Relaxed surfaces of Co2AlGe2 (P-3m1)

Miller indices refer to the conventional cell with roughly a = 4.1 Å, c = 4.8 Å. A slab's termination, or an adsorbate's site, needn't be the most stable one. Unless it was free, the lattice is the bulk crystal's, which may come from another functional.

A (0001) slab (2 Al, 4 Co and 4 Ge atoms), relaxed in RPBE:
10
Lattice="4.1135 0 0 -2.0567 3.5624 0 0 0 22.1299" pbc="T T F"
Ge 0 2.375 7.041
Co 2.057 1.187 7.889
Al 0 0 8.553
Co 0 2.375 9.462
Ge 2.057 1.187 10.268
Ge 0 2.375 11.861
Co 2.057 1.187 12.668
Al 0 0 13.577
Co 0 2.375 14.241
Ge 2.057 1.187 15.089

A (0001) slab with H added as an adsorbate (6 Al, 12 Co, 12 Ge and 1 H atoms), relaxed in RPBE with the first 15 atoms held:
31
Lattice="0 7.1248 0 -6.1702 3.5624 0 0 0 22.1299" pbc="T T F"
Ge -4.113 2.375 5.791
Ge 0 2.375 5.791
Ge -2.057 5.937 5.791
Co -2.057 1.187 6.639
Co -4.113 4.75 6.639
Co 0 4.75 6.639
Al 0 0 7.303
Al -2.057 3.562 7.303
Al -4.113 7.125 7.303
Co -4.113 2.375 8.212
Co 0 2.375 8.212
Co -2.057 5.937 8.212
Ge -2.057 1.187 9.018
Ge -4.113 4.75 9.018
Ge 0 4.75 9.018
Ge -4.114 2.376 10.605
Ge -0.017 2.365 10.606
Ge -2.056 5.936 10.605
Co -2.057 1.187 11.437
Co 0 4.73 11.417
Co -4.13 4.76 11.417
Al -4.127 7.117 12.241
Al -0.001 0.008 12.286
Al -2.051 3.557 12.286
Co -4.108 2.382 12.991
Co -6.152 5.948 13.039
Co -2.048 5.939 12.991
Ge -4.07 4.746 13.822
Ge -6.152 8.352 13.822
Ge -2.16 8.253 13.86
H -0.568 2.047 14.458

A (0001) slab with H added as an adsorbate (6 Al, 12 Co, 12 Ge and 1 H atoms), relaxed in RPBE with the first 15 atoms held:
31
Lattice="0 7.1248 0 -6.1702 3.5624 0 0 0 22.1299" pbc="T T F"
Ge -4.113 2.375 5.791
Ge 0 2.375 5.791
Ge -2.057 5.937 5.791
Co -2.057 1.187 6.639
Co -4.113 4.75 6.639
Co 0 4.75 6.639
Al 0 0 7.303
Al -2.057 3.562 7.303
Al -4.113 7.125 7.303
Co -4.113 2.375 8.212
Co 0 2.375 8.212
Co -2.057 5.937 8.212
Ge -2.057 1.187 9.018
Ge -4.113 4.75 9.018
Ge 0 4.75 9.018
Ge -4.113 2.376 10.602
Ge -6.17 5.937 10.602
Ge -2.057 5.937 10.602
Co -2.057 1.187 11.403
Co 0 4.75 11.403
Co -4.113 4.75 11.463
Al -6.163 3.566 12.366
Al -2.064 3.566 12.366
Al -4.113 7.117 12.366
Co -0.017 2.384 12.946
Co -2.04 5.947 12.946
Co -4.113 9.481 12.946
Ge -2.057 1.187 13.837
Ge 0 4.75 13.837
Ge -4.113 4.75 13.911
H -4.113 4.75 15.466
